Relaxed structures: amorphous Hf92Al8 oxynitride with 49% N

A learned potential made each cell by melting and quenching, and DFT then relaxed it at 0 K.

A cell of the glass, with its volume free (Al3Hf37N31O32), relaxed in r2SCAN+rVV10:
103
Lattice="10.9168 0 0 0 10.9168 0 0 0 10.9168" pbc="T T T"
O 7.028 4.318 0.091
Al 9.191 7.281 0.451
O 1.162 5.871 0.808
Hf 1.297 9.779 0.814
O 5.433 9.902 0.844
N 2.695 0.363 1.028
Hf 5.589 5.493 1.048
Hf 0.37 3.971 1.073
N 10.642 8.23 1.244
O 7.937 6.588 1.444
Hf 8.22 3.226 1.504
N 6.485 1.821 1.635
Hf 6.753 8.411 1.586
O 2.713 8.325 1.736
N 8.376 10.003 1.712
O 4.288 4.175 1.761
N 9.73 4.419 2.407
N 5.337 7.048 2.543
Hf 1.293 7.078 2.56
N 1.088 2.772 2.66
Hf 2.055 0.949 2.844
O 8.999 1.811 2.76
O 0.664 10.306 2.823
Hf 7.453 0.438 2.934
N 6.787 4.608 2.86
Hf 5.385 3.059 2.967
O 1.968 5.393 3.211
Hf 9.74 9.077 3.162
O 8 7.983 3.434
Hf 4.067 8.547 3.352
Hf 8.485 5.799 3.453
N 5.878 9.863 3.528
O 3.71 1.966 3.555
O 10.416 6.987 3.729
O 3.244 10.413 3.798
Hf 2.446 3.776 4.048
Hf 10.253 2.965 4.055
Hf 5.532 5.964 4.348
N 2.166 7.912 4.35
O 6.514 1.749 4.511
O 8.325 10.266 4.456
N 4.423 4.225 4.719
Hf 4.849 0.394 4.823
N 8.781 4.057 4.998
O 1.37 0.9 5.11
N 4.881 7.768 5.148
N 10.585 9.25 5.107
Hf 1.69 9.795 5.131
Hf 6.86 8.747 5.182
O 9.427 1.582 5.271
N 7.302 6.459 5.255
N 1.025 3.545 5.546
Hf 0.32 7.314 5.687
Al 7.812 2.381 5.767
Hf 9.492 10.648 6.08
O 3.458 9.783 6.221
O 1.859 6.048 6.297
N 3.95 1.689 6.399
N 5.947 10.472 6.369
Hf 3.334 7.527 6.539
Hf 4.631 3.674 6.646
Hf 8.09 5.128 6.574
O 6.642 3.53 6.664
Hf 1.773 1.891 6.868
N 10.019 6.186 7.018
N 1.402 8.604 6.981
O 4.544 5.725 7.108
N 8.245 9.057 7.061
O 8.097 1.21 7.239
Hf 0.676 4.706 7.288
O 10.667 0.397 7.624
Hf 4.19 0.025 7.662
O 2.847 3.624 7.845
Hf 7.145 10.498 8.027
O 8.938 3.618 8.105
O 0.474 2.83 8.231
N 2.351 0.531 8.42
Hf 8.971 7.552 8.367
O 4.242 7.983 8.365
N 7.407 6.062 8.455
Hf 0.968 9.832 8.584
Hf 9.658 1.863 8.909
Hf 5.416 6.378 8.868
O 1.633 5.635 8.973
N 5.428 10.279 9.195
N 10.355 8.677 9.334
Al 2.839 4.405 9.465
Hf 8.511 4.703 9.73
N 8.005 0.574 9.852
O 4.438 4.964 9.917
O 4.41 1.747 10.049
N 9.812 6.17 10.072
Hf 0.805 7.074 10.112
N 2.135 8.751 10.073
Hf 2.41 1.456 10.282
Hf 4.277 8.866 10.324
N 0.229 0.218 10.458
O 8.054 8.415 10.517
O 1.951 3.387 10.625
Hf 9.27 10.114 10.737
Hf 5.954 0.722 10.789
N 9.639 3.141 10.796
N 5.487 7.312 10.778

A cell of the glass, with its volume free (Al3Hf35N29O31), relaxed in r2SCAN+rVV10:
98
Lattice="10.6954 0 0 0 10.6954 0 0 0 10.6954" pbc="T T T"
Hf 6.448 5.453 0.051
Hf 9.967 10.294 0.079
O 3.494 0.336 0.28
Hf 8.167 2.525 0.27
O 2.807 3.183 0.338
Hf 7.366 8.474 0.286
N 3.088 8.438 0.403
N 6.295 1.977 0.708
N 4.298 5.315 0.651
O 1.192 5.567 0.752
O 0.958 0.665 0.906
O 9.359 5.922 1.044
Hf 5.398 0.301 1.12
O 9.848 3.281 1.294
Hf 0.105 7.374 1.323
O 9.002 0.857 1.428
N 9.138 8.823 1.402
O 7.257 4.276 1.517
N 6.27 7.087 1.491
Hf 4.178 7.216 1.532
Hf 2.705 4.55 1.919
Hf 2.52 9.968 1.896
O 6.606 9.713 2.204
Hf 0.212 1.766 2.527
Hf 5.782 3.056 2.534
O 1.001 8.799 2.486
Hf 8.998 4.76 2.746
N 4.719 1.152 2.946
O 2.92 6.355 2.919
N 1.603 3.177 3.046
Hf 8.463 10.181 2.959
N 4.062 8.897 3.062
N 1.846 0.487 3.498
N 4.178 3.896 3.472
N 0.078 5.75 3.463
Hf 6.749 7.283 3.503
N 7.224 3.219 3.905
O 9.783 3.236 3.944
N 9.848 0.737 3.956
Hf 3.171 2.046 4.038
N 8.195 6.057 4.191
N 9.351 8.79 4.314
Hf 5.226 10.281 4.41
Hf 3.254 7.595 4.534
Hf 0.494 9.96 4.475
N 7.254 0.262 4.618
N 5.387 6.226 4.644
Hf 0.712 4.139 4.681
Hf 8.407 1.946 5.017
Hf 10.2 6.975 5.038
O 6.643 8.56 5.034
O 1.361 8.088 5.069
Al 4.076 4.758 5.229
Hf 6.946 4.786 5.285
N 3.948 0.915 5.643
O 2.587 3.744 5.646
N 4.203 8.912 5.821
Hf 8.257 9.486 6
O 0.491 5.506 6.204
O 5.237 3.812 6.286
O 3.504 6.256 6.273
O 0.226 2.786 6.464
O 8.093 3.404 6.453
N 0.659 10.441 6.562
Hf 5.678 7.529 6.667
Hf 2.761 10.122 6.666
O 8.632 0.601 6.939
N 9.501 7.927 7.031
N 7.054 5.862 7.088
Hf 4.395 2.143 7.238
O 6.748 9.228 7.396
Hf 1.309 4.158 7.724
Hf 10.322 1.406 7.804
Al 3.08 6.873 7.911
N 2.274 8.509 8.038
N 6.152 1.801 8.149
Hf 6.887 3.743 8.098
Hf 8.647 6.405 8.248
Hf 0.315 8.884 8.196
O 3.392 0.339 8.366
O 4.659 7.557 8.448
N 3.014 2.994 8.451
Hf 7.133 0.08 8.69
O 10.501 5.574 8.706
O 2.568 5.486 8.81
O 0.572 0.106 9.116
N 0.462 2.904 9.227
O 5.367 4.518 9.177
O 8.82 1.269 9.483
Hf 3.904 9.259 9.495
O 8.625 9.506 9.47
N 8.19 4.173 9.622
N 7.455 6.937 9.73
Hf 2.19 1.679 9.833
Al 3.67 4.363 9.768
N 5.901 9.803 10.09
O 0.262 8.399 10.245
Hf 10.435 4.567 10.417

A cell of the glass, with its volume free (Al3Hf37N31O32), relaxed in r2SCAN+rVV10:
103
Lattice="10.9638 0 0 0 10.9638 0 0 0 10.9638" pbc="T T T"
O 2.826 5.101 0.079
O 8.291 5.509 0.084
O 5.473 5.162 0.238
O 2.138 7.401 0.307
N 4.646 8.363 0.301
O 0.875 3.032 0.435
O 7.3 8.249 0.542
O 0.851 9.506 0.676
N 2.854 0.221 0.778
Hf 7.046 3.885 0.895
N 8.812 0.148 1.075
Hf 10.146 2.031 1.095
Hf 4.544 1.345 1.242
Hf 8.807 7.063 1.204
Hf 4.09 6.486 1.288
O 3.226 2.907 1.792
Hf 1.6 4.393 1.782
N 10.814 5.898 1.883
Hf 0.91 7.696 1.941
Hf 5.968 9.068 1.916
Al 1.596 10.609 1.954
O 8.535 3.274 2.141
N 5.912 2.702 2.213
N 0.177 0.753 2.394
O 5.258 10.807 2.495
O 10.929 3.289 2.682
O 2.486 6.508 2.67
O 4.633 5.089 2.839
N 5.111 7.532 2.893
N 7.993 6.142 2.959
N 10.244 8.571 3.038
Hf 9.329 10.519 2.966
Hf 9.598 4.801 3.205
N 2.109 9.2 3.158
N 7.564 9.156 3.474
Hf 4.076 3.372 3.643
O 2.044 3.894 3.725
O 2.818 1.308 3.878
Hf 0.947 2.017 3.937
Hf 7.165 2.471 3.862
Hf 6.033 5.942 4.156
Hf 3.592 7.854 4.271
N 8.303 0.724 4.39
Hf 8.765 7.638 4.353
O 8.852 3.482 4.666
Hf 0.791 9.263 4.731
O 10.836 0.098 4.772
N 5.614 1.287 4.943
N 6.088 3.954 4.887
O 10.076 5.805 4.901
Hf 6.711 10.394 4.883
O 4.691 9.53 5.083
Hf 3.744 0.316 5.32
N 4.67 6.601 5.607
O 7.392 6.78 5.626
O 3.547 3.407 5.74
O 0.464 2.497 5.813
N 1.997 7.723 5.79
N 10.129 8.354 5.805
O 2.012 10.424 6.052
Hf 9.434 0.474 6.212
Hf 0.337 6.66 6.317
Hf 9.73 3.749 6.404
Hf 5.338 2.755 6.488
N 7.899 10.045 6.615
O 0.478 4.732 6.916
O 3.836 1.312 7.084
Hf 1.984 3.448 7.065
N 9.041 2.075 7.303
Hf 6.735 5.963 7.406
Hf 3.593 6.875 7.372
Hf 9.285 8.583 7.658
N 8.523 4.757 7.818
Hf 1.567 9.663 7.867
N 6.339 1.383 7.964
N 5.873 4.07 8.082
Al 7.067 10.685 8.1
N 2.799 5.142 8.227
N 10.754 7.121 8.21
N 10.536 10.064 8.339
O 1.446 2.337 8.497
Hf 7.625 2.907 8.564
N 7.822 7.389 8.609
O 5.617 9.757 8.614
N 5.177 6.661 8.658
N 2.498 8.068 8.77
Hf 4.587 0.74 8.962
N 2.66 10.782 9.134
Hf 9.373 5.947 9.274
O 8.105 10.502 9.548
Hf 4.383 4.451 9.576
Hf 1.555 6.245 9.633
Hf 6.123 8.126 9.697
N 4 2.418 10.044
O 0.032 5.093 9.99
Hf 1.921 1.664 10.287
Hf 10.062 10.072 10.437
O 10.935 0.901 10.511
N 7.841 2.513 10.568
Hf 2.853 9.263 10.646
O 5.78 0.414 10.814
Al 7.521 0.688 10.844
O 9.96 7.964 10.778

A cell of the glass, with its volume free (Al3Hf37N31O32), relaxed in r2SCAN+rVV10:
103
Lattice="10.8853 0 0 0 10.8853 0 0 0 10.8853" pbc="T T T"
N 8.934 6.42 0.118
Hf 9.173 8.507 0.285
O 8.773 2.086 0.351
Hf 1.482 8.797 0.471
Hf 10.393 0.518 0.666
N 6.165 1.3 0.942
N 6.736 4.224 0.96
N 1.564 4.666 0.989
N 5.206 9.674 1.032
O 3.357 1.608 1.343
O 0.688 2.026 1.471
O 3.092 8.074 1.529
Al 8.135 3.2 1.649
Hf 7.367 6.335 1.566
N 10.789 7.828 1.575
O 7.72 8.366 1.646
Hf 7.062 10.469 1.581
Hf 5.114 2.805 1.909
Hf 3.018 6.011 1.942
O 1.057 10.383 1.938
N 5.38 6.954 1.974
O 9.269 10.445 2.034
N 9.569 4.097 2.439
O 4.256 4.585 2.525
Hf 0.671 3.913 2.685
Hf 2.416 0.964 3.009
Hf 4.727 8.798 2.982
Hf 10.637 9.106 3.111
N 7.099 2.81 3.226
O 1.514 5.617 3.397
O 6.254 10.27 3.447
N 7.552 5.844 3.74
N 4.196 2.005 3.831
O 3.579 7.007 3.802
Hf 5.458 6.013 3.933
O 3.315 10.114 3.871
N 1.588 2.576 3.982
Hf 8.641 4.062 4.252
N 8.859 8.83 4.493
N 0.842 8.308 4.714
Hf 5.897 2.503 4.806
N 5.91 7.994 4.847
N 0.672 0.03 4.934
O 9.767 2.409 5.146
Hf 2.003 6.723 5.112
N 4.929 4.507 5.247
Hf 7.121 9.781 5.191
Al 0.54 1.811 5.294
Hf 3.117 3.242 5.337
Hf 8.379 6.905 5.423
O 9.678 5.302 5.546
Hf 2.317 9.747 5.645
O 6.599 0.898 5.833
O 1.956 4.821 5.867
Hf 10.213 9.559 5.94
O 7.428 3.436 6.045
O 3.319 7.966 6.146
Hf 8.556 1.838 6.741
O 1.481 2.544 6.658
O 9.712 7.731 6.753
N 8.732 10.648 6.754
N 4.606 2.524 6.894
Hf 5.276 7.839 6.909
N 6.95 6.441 7.041
Hf 6.066 4.561 7.111
N 6.248 9.538 7.199
N 3.086 10.804 7.221
Hf 5.008 0.453 7.286
Hf 0.485 4.503 7.317
O 1.308 6.617 7.357
O 0.816 9.432 7.47
O 9.928 3.103 7.732
O 4.431 5.032 8.31
Hf 10.804 7.861 8.458
Hf 3.583 3.094 8.574
Hf 7.718 10.283 8.612
N 8.221 1.466 8.737
O 10.104 5.82 8.689
O 4.208 7.709 8.732
Hf 2.725 6.286 8.844
N 1.871 4.284 8.896
Hf 1.702 10.766 8.888
N 7.063 4.277 8.997
O 8.769 8.337 9.044
Hf 7.995 6.224 9.058
N 5.712 0.561 9.171
Al 9.634 2.505 9.412
O 2.662 1.572 9.588
O 0.179 1.428 9.727
Hf 6.776 2.228 10.045
N 1.232 7.156 10.005
N 2.94 9.835 10.198
N 10.872 9.758 10.216
N 4.679 3.02 10.326
O 10.465 3.79 10.328
N 6.413 6.864 10.266
Hf 5.504 4.951 10.352
O 8.071 10.262 10.641
Hf 1.426 2.979 10.655
Hf 4.342 0.453 10.787
Hf 10.828 5.722 10.844
O 3.716 6.054 10.765
Hf 4.729 7.957 10.827
